Relaxed structures: Pm-3m KMgF3(110) on R3c BiFeO3(11-20)

2 cells of KMgF3(110) on 1 of BiFeO3(11-20), with [1-10] along [1-10-1]; the film is strained by +0.2% and −0.5% in the plane and +0.2% along its normal. The learned potential PET-MAD placed the film on the substrate, for up to three pairs of terminations. DFT then relaxed up to 6 Å on each side of the interface, with the rest of the substrate held and the rest of the film rigid, and the same atoms of each slab alone.

The interface (14 Bi, 42 F, 14 Fe, 14 K, 14 Mg and 42 O atoms), relaxed in r2SCAN+rVV10:
140
Lattice="5.5861 0 0 0.056 7.88 0 0 0 51.84" pbc="T T F"
O 1.236 6.651 6.525
O 1.953 2.045 6.88
Bi 2.511 0.028 7.524
O 0.556 4.12 7.528
Bi 2.807 3.88 7.779
Fe 0.474 5.918 8.017
Fe 0.45 2.299 8.141
O 0.591 0.458 8.451
O 2.131 5.901 9.024
O 4.46 2.699 9.121
O 1.821 2.822 9.447
O 4.902 6.094 9.462
O 3.373 0.312 10.286
Fe 3.163 2.195 10.647
Fe 3.128 6.19 10.608
Bi 0.006 0.077 10.667
Bi 5.613 4.102 10.747
O 3.432 4.306 11.065
O 4.884 2.174 11.77
O 1.757 6.551 11.932
O 4.549 6.59 12.132
O 2.11 2.106 12.278
O 0.609 4.245 13.019
Bi 2.832 0.027 13.403
Fe 0.333 2.194 13.403
Bi 2.86 3.967 13.403
Fe 0.361 6.134 13.403
O 0.581 0.304 13.787
O 2.138 6.046 14.527
O 4.521 2.65 14.674
O 1.728 2.65 14.911
O 4.931 6.046 15.057
O 3.374 0.304 15.798
Bi 0.039 0.027 16.182
Fe 3.126 2.194 16.182
Bi 0.067 3.967 16.182
Fe 3.154 6.134 16.182
O 3.402 4.245 16.566
O 4.903 2.106 17.306
O 1.756 6.59 17.453
O 4.549 6.59 17.69
O 2.11 2.106 17.837
O 0.609 4.245 18.577
Bi 2.832 0.027 18.961
Fe 0.333 2.194 18.961
Bi 2.86 3.967 18.961
Fe 0.361 6.134 18.961
O 0.581 0.304 19.345
O 2.138 6.046 20.085
O 4.524 2.632 20.229
O 1.724 2.648 20.44
O 4.934 6.043 20.608
O 3.388 0.296 21.341
Bi 0.008 0.045 21.714
Fe 3.109 2.196 21.719
Bi 0.041 3.932 21.74
Fe 3.177 6.091 21.701
O 3.39 4.221 22.08
O 4.868 2.112 22.875
O 1.781 6.558 22.977
O 4.526 6.56 23.215
O 2.051 2.052 23.287
O 0.588 4.225 24.146
Fe 0.36 6.156 24.447
Fe 0.4 2.104 24.474
Bi 2.817 7.842 24.452
Bi 2.731 3.964 24.576
O 0.562 0.237 24.728
O 2.048 6.019 25.61
F 4.516 2.291 25.887
O 1.766 2.512 25.86
F 4.724 6.092 26.041
F 3.084 0.234 27.232
Mg 3.092 2.214 27.319
Mg 3.158 6.127 27.306
K 0.3 0.259 27.361
K 0.338 4.171 27.366
F 3.226 4.183 27.426
F 1.73 2.178 28.748
F 4.512 2.153 28.71
F 1.717 6.158 28.672
F 4.506 6.201 28.756
F 0.316 0.231 30.147
K 3.094 0.23 30.122
Mg 0.315 2.197 30.124
F 0.324 4.172 30.102
K 3.126 4.172 30.125
Mg 0.343 6.146 30.115
F 1.706 2.21 31.532
F 4.499 2.204 31.518
F 1.751 6.132 31.508
F 4.542 6.136 31.533
K 0.301 0.23 32.927
F 3.094 0.23 32.927
Mg 3.108 2.2 32.927
K 0.329 4.17 32.927
F 3.122 4.17 32.927
Mg 3.136 6.14 32.927
F 1.712 2.2 34.327
F 4.505 2.2 34.327
F 1.74 6.14 34.327
F 4.533 6.14 34.327
F 0.301 0.23 35.726
K 3.094 0.23 35.726
Mg 0.315 2.2 35.726
F 0.329 4.17 35.726
K 3.122 4.17 35.726
Mg 0.343 6.14 35.726
F 1.712 2.2 37.125
F 4.505 2.2 37.125
F 1.74 6.14 37.125
F 4.533 6.14 37.125
K 0.301 0.23 38.524
F 3.094 0.23 38.524
Mg 3.108 2.2 38.524
K 0.329 4.17 38.524
F 3.122 4.17 38.524
Mg 3.136 6.14 38.524
F 1.712 2.2 39.923
F 4.505 2.2 39.923
F 1.74 6.14 39.923
F 4.533 6.14 39.923
F 0.311 0.23 41.329
K 3.062 0.229 41.301
Mg 0.309 2.201 41.341
F 0.339 4.17 41.329
K 3.09 4.169 41.301
Mg 0.337 6.141 41.341
F 4.407 2.2 42.611
F 4.434 6.141 42.611
F 1.589 2.202 42.872
F 1.617 6.142 42.872
Mg 3.159 2.199 44.06
Mg 3.188 6.139 44.06
F 2.862 0.231 44.176
F 2.89 4.171 44.176
K 0.169 0.222 44.344
K 0.197 4.162 44.344
F 4.502 2.194 45.355
F 4.53 6.134 45.355

The strained slab of Pm-3m KMgF3(110) alone (42 F, 14 K and 14 Mg atoms), relaxed in r2SCAN+rVV10:
70
Lattice="5.5861 0 0 0.056 7.88 0 0 0 33.6" pbc="T T F"
F 4.53 2.192 7.193
F 4.557 6.134 7.193
K 0.17 0.219 8.184
K 0.198 4.159 8.175
F 2.898 4.168 8.347
F 2.869 0.228 8.35
Mg 3.16 2.196 8.456
Mg 3.188 6.136 8.456
F 1.577 2.198 9.631
F 1.605 6.137 9.632
F 4.381 2.197 9.931
F 4.41 6.136 9.931
F 0.305 0.227 11.184
K 3.064 0.228 11.217
Mg 0.305 2.197 11.175
F 0.333 4.167 11.186
K 3.09 4.167 11.218
Mg 0.333 6.137 11.176
F 1.738 2.197 12.554
F 4.534 2.197 12.634
F 1.766 6.138 12.554
F 4.562 6.138 12.634
K 0.299 0.227 14
F 3.093 0.227 14
Mg 3.107 2.197 14
K 0.327 4.167 14
F 3.121 4.167 14
Mg 3.135 6.137 14
F 1.71 2.197 15.4
F 4.503 2.197 15.4
F 1.738 6.137 15.4
F 4.531 6.137 15.4
F 0.299 0.227 16.799
K 3.093 0.227 16.799
Mg 0.313 2.197 16.799
F 0.327 4.167 16.799
K 3.121 4.167 16.799
Mg 0.341 6.137 16.799
F 1.71 2.197 18.198
F 4.503 2.197 18.198
F 1.738 6.137 18.198
F 4.531 6.137 18.198
K 0.299 0.227 19.597
F 3.093 0.227 19.597
Mg 3.107 2.197 19.597
K 0.327 4.167 19.597
F 3.121 4.167 19.597
Mg 3.135 6.137 19.597
F 1.71 2.197 20.996
F 4.503 2.197 20.996
F 1.738 6.137 20.996
F 4.531 6.137 20.996
F 0.309 0.227 22.402
K 3.06 0.226 22.374
Mg 0.307 2.198 22.414
F 0.337 4.167 22.402
K 3.088 4.166 22.374
Mg 0.335 6.138 22.414
F 4.405 2.197 23.684
F 4.433 6.137 23.684
F 1.588 2.199 23.945
F 1.615 6.139 23.945
Mg 3.158 2.196 25.133
Mg 3.186 6.136 25.133
F 2.86 0.228 25.249
F 2.888 4.168 25.249
K 0.167 0.219 25.417
K 0.195 4.159 25.417
F 4.5 2.191 26.428
F 4.528 6.131 26.428

The interface (14 Bi, 42 F, 14 Fe, 14 K, 14 Mg and 42 O atoms), relaxed in r2SCAN+rVV10:
140
Lattice="5.5861 0 0 0.056 7.88 0 0 0 51.84" pbc="T T F"
O 1.522 2.334 6.633
O 3.666 6.381 6.791
O 0.535 4.787 7.108
Bi 2.455 4.112 7.48
Fe 5.257 6.23 7.693
Bi 2.62 0.006 7.922
O 0.269 0.144 7.913
Fe 0.297 2.053 7.919
O 4.515 2.692 8.958
O 2.014 6.145 9.056
O 1.663 2.656 9.283
O 4.798 6.052 9.521
O 3.372 0.372 10.159
Fe 3.112 2.246 10.51
Bi 0.065 3.957 10.537
Fe 3.115 6.069 10.565
Bi 0.062 7.845 10.577
O 3.373 4.194 10.927
O 4.91 2.113 11.658
O 1.757 6.564 11.859
O 4.549 6.59 12.041
O 2.11 2.106 12.188
O 0.609 4.245 12.928
Bi 2.832 0.027 13.312
Fe 0.333 2.194 13.312
Bi 2.86 3.967 13.312
Fe 0.361 6.134 13.312
O 0.581 0.304 13.696
O 2.138 6.046 14.436
O 4.521 2.65 14.583
O 1.728 2.65 14.82
O 4.931 6.046 14.967
O 3.374 0.304 15.707
Bi 0.039 0.027 16.091
Fe 3.126 2.194 16.091
Bi 0.067 3.967 16.091
Fe 3.154 6.134 16.091
O 3.402 4.245 16.475
O 4.903 2.106 17.215
O 1.756 6.59 17.362
O 4.549 6.59 17.599
O 2.11 2.106 17.746
O 0.609 4.245 18.486
Bi 2.832 0.027 18.87
Fe 0.333 2.194 18.87
Bi 2.86 3.967 18.87
Fe 0.361 6.134 18.87
O 0.581 0.304 19.254
O 2.138 6.046 19.994
O 4.505 2.686 20.115
O 1.726 2.657 20.366
O 4.915 6.015 20.502
O 3.369 0.283 21.269
Fe 3.127 2.167 21.619
Bi 0.086 3.955 21.614
Fe 3.18 6.111 21.616
Bi 0.033 0.002 21.694
O 3.414 4.219 22.071
O 4.897 2.102 22.641
O 1.776 6.491 22.893
O 4.542 6.538 23.104
O 2.103 2.148 23.275
O 0.518 4.18 24.113
Bi 2.873 3.907 24.319
Fe 0.134 2.18 24.38
Fe 0.362 6.107 24.381
Bi 2.757 7.858 24.395
O 0.527 0.315 24.501
O 4.22 2.417 25.479
O 1.906 6.174 25.58
F 1.567 2.401 25.938
F 4.62 6.116 25.895
F 3.071 0.279 27.119
K 0.26 0.26 27.212
Mg 3.116 2.255 27.185
K 0.276 4.227 27.23
Mg 3.087 6.156 27.198
F 3.075 4.212 27.3
F 4.532 2.214 28.544
F 1.735 2.197 28.63
F 1.676 6.213 28.575
F 4.469 6.208 28.62
F 0.265 0.267 30.014
K 3.063 0.267 29.998
Mg 0.301 2.232 29.992
F 0.3 4.207 29.974
K 3.089 4.205 30.005
Mg 0.304 6.181 29.999
F 1.676 2.241 31.409
F 4.467 2.242 31.379
F 1.713 6.172 31.39
F 4.504 6.169 31.404
K 0.272 0.266 32.803
F 3.065 0.266 32.803
Mg 3.079 2.236 32.803
K 0.3 4.206 32.803
F 3.093 4.206 32.803
Mg 3.107 6.176 32.803
F 1.682 2.236 34.203
F 4.475 2.236 34.203
F 1.71 6.176 34.203
F 4.503 6.176 34.203
F 0.272 0.266 35.602
K 3.065 0.266 35.602
Mg 0.286 2.236 35.602
F 0.3 4.206 35.602
K 3.093 4.206 35.602
Mg 0.314 6.176 35.602
F 1.682 2.236 37.001
F 4.475 2.236 37.001
F 1.71 6.176 37.001
F 4.503 6.176 37.001
K 0.272 0.266 38.4
F 3.065 0.266 38.4
Mg 3.079 2.236 38.4
K 0.3 4.206 38.4
F 3.093 4.206 38.4
Mg 3.107 6.176 38.4
F 1.682 2.236 39.799
F 4.475 2.236 39.799
F 1.71 6.176 39.799
F 4.503 6.176 39.799
F 0.281 0.266 41.205
K 3.032 0.265 41.177
Mg 0.279 2.236 41.217
F 0.309 4.206 41.205
K 3.06 4.205 41.177
Mg 0.307 6.176 41.217
F 4.377 2.236 42.487
F 4.405 6.176 42.487
F 1.56 2.237 42.748
F 1.588 6.177 42.748
Mg 3.13 2.235 43.936
Mg 3.158 6.175 43.936
F 2.832 0.267 44.052
F 2.86 4.207 44.052
K 0.14 0.258 44.22
K 0.168 4.197 44.22
F 4.473 2.23 45.231
F 4.5 6.17 45.231

The interface (14 Bi, 42 F, 14 Fe, 14 K, 14 Mg and 42 O atoms), relaxed in r2SCAN+rVV10:
140
Lattice="5.5861 0 0 0.056 7.88 0 0 0 51.84" pbc="T T F"
O 4.912 6.392 6.585
O 4.063 2.025 6.755
O 0.681 3.94 7.229
Bi 3.659 0.005 7.468
Bi 2.898 3.822 7.7
Fe 0.043 2.312 7.897
Fe 0.363 5.732 7.901
O 0.051 0.487 8.24
O 2.006 5.811 8.832
O 1.801 2.571 9.116
O 4.423 2.894 9.231
O 4.821 5.988 9.445
O 3.378 0.286 10.127
Fe 3.067 2.179 10.525
Fe 3.048 6.154 10.459
Bi 5.575 0.065 10.567
Bi 5.564 4.093 10.7
O 3.353 4.306 11.027
O 4.871 2.115 11.709
O 1.758 6.572 11.826
O 4.549 6.59 12.053
O 2.11 2.106 12.199
O 0.609 4.245 12.94
Bi 2.832 0.027 13.323
Fe 0.333 2.194 13.323
Bi 2.86 3.967 13.323
Fe 0.361 6.134 13.323
O 0.581 0.304 13.707
O 2.138 6.046 14.448
O 4.521 2.65 14.594
O 1.728 2.65 14.832
O 4.931 6.046 14.978
O 3.374 0.304 15.719
Bi 0.039 0.027 16.102
Fe 3.126 2.194 16.102
Bi 0.067 3.967 16.102
Fe 3.154 6.134 16.102
O 3.402 4.245 16.486
O 4.903 2.106 17.227
O 1.756 6.59 17.373
O 4.549 6.59 17.611
O 2.11 2.106 17.757
O 0.609 4.245 18.498
Bi 2.832 0.027 18.881
Fe 0.333 2.194 18.881
Bi 2.86 3.967 18.881
Fe 0.361 6.134 18.881
O 0.581 0.304 19.265
O 2.138 6.046 20.006
O 4.528 2.659 20.145
O 1.746 2.649 20.365
O 4.918 5.997 20.512
O 3.382 0.299 21.227
Bi 0.009 0.076 21.617
Bi 0.063 3.995 21.625
Fe 3.108 2.217 21.658
Fe 3.151 6.107 21.653
O 3.454 4.223 22.073
O 4.867 2.015 22.72
O 1.82 6.496 23.044
O 4.53 6.673 23.055
O 2.036 1.947 23.236
O 0.111 4.217 24.019
Bi 2.761 0.16 24.288
Fe 0.301 2.141 24.374
Fe 0.24 6.22 24.413
Bi 3.529 4.16 24.594
O 0.578 0.253 24.714
O 4.403 2.436 25.599
O 4.44 5.877 25.694
F 1.676 2.396 25.925
F 1.732 5.996 25.877
F 3.106 0.23 27.136
Mg 3.169 2.204 27.223
Mg 3.193 6.131 27.248
K 0.316 0.231 27.3
K 0.373 4.178 27.296
F 3.121 4.165 27.366
F 4.575 2.162 28.613
F 4.584 6.18 28.646
F 1.789 2.146 28.664
F 1.796 6.186 28.653
Mg 0.375 2.193 30.043
F 0.383 4.168 30.023
F 0.347 0.228 30.076
K 3.146 0.231 30.052
K 3.173 4.163 30.054
Mg 0.399 6.143 30.051
F 4.554 2.206 31.436
F 1.796 6.131 31.448
F 4.587 6.128 31.447
F 1.764 2.204 31.453
K 0.358 0.227 32.855
F 3.151 0.227 32.855
Mg 3.165 2.197 32.855
K 0.386 4.167 32.855
F 3.179 4.167 32.855
Mg 3.193 6.137 32.855
F 1.768 2.197 34.254
F 4.561 2.197 34.254
F 1.796 6.137 34.254
F 4.589 6.137 34.254
F 0.358 0.227 35.653
K 3.151 0.227 35.653
Mg 0.372 2.197 35.653
F 0.386 4.167 35.653
K 3.179 4.167 35.653
Mg 0.4 6.137 35.653
F 1.768 2.197 37.052
F 4.561 2.197 37.052
F 1.796 6.137 37.052
F 4.589 6.137 37.052
K 0.358 0.227 38.451
F 3.151 0.227 38.451
Mg 3.165 2.197 38.451
K 0.386 4.167 38.451
F 3.179 4.167 38.451
Mg 3.193 6.137 38.451
F 1.768 2.197 39.85
F 4.561 2.197 39.85
F 1.796 6.137 39.85
F 4.589 6.137 39.85
K 3.183 0.228 41.228
K 3.211 4.168 41.228
F 0.348 0.227 41.256
Mg 0.378 2.197 41.268
F 0.376 4.167 41.256
Mg 0.406 6.137 41.268
F 1.867 2.197 42.538
F 1.895 6.137 42.538
F 4.684 2.196 42.8
F 4.712 6.136 42.8
Mg 3.114 2.198 43.987
Mg 3.142 6.138 43.987
F 3.384 0.226 44.103
F 3.412 4.166 44.103
K 0.49 0.235 44.272
K 0.518 4.176 44.272
F 1.771 2.203 45.282
F 1.799 6.143 45.282
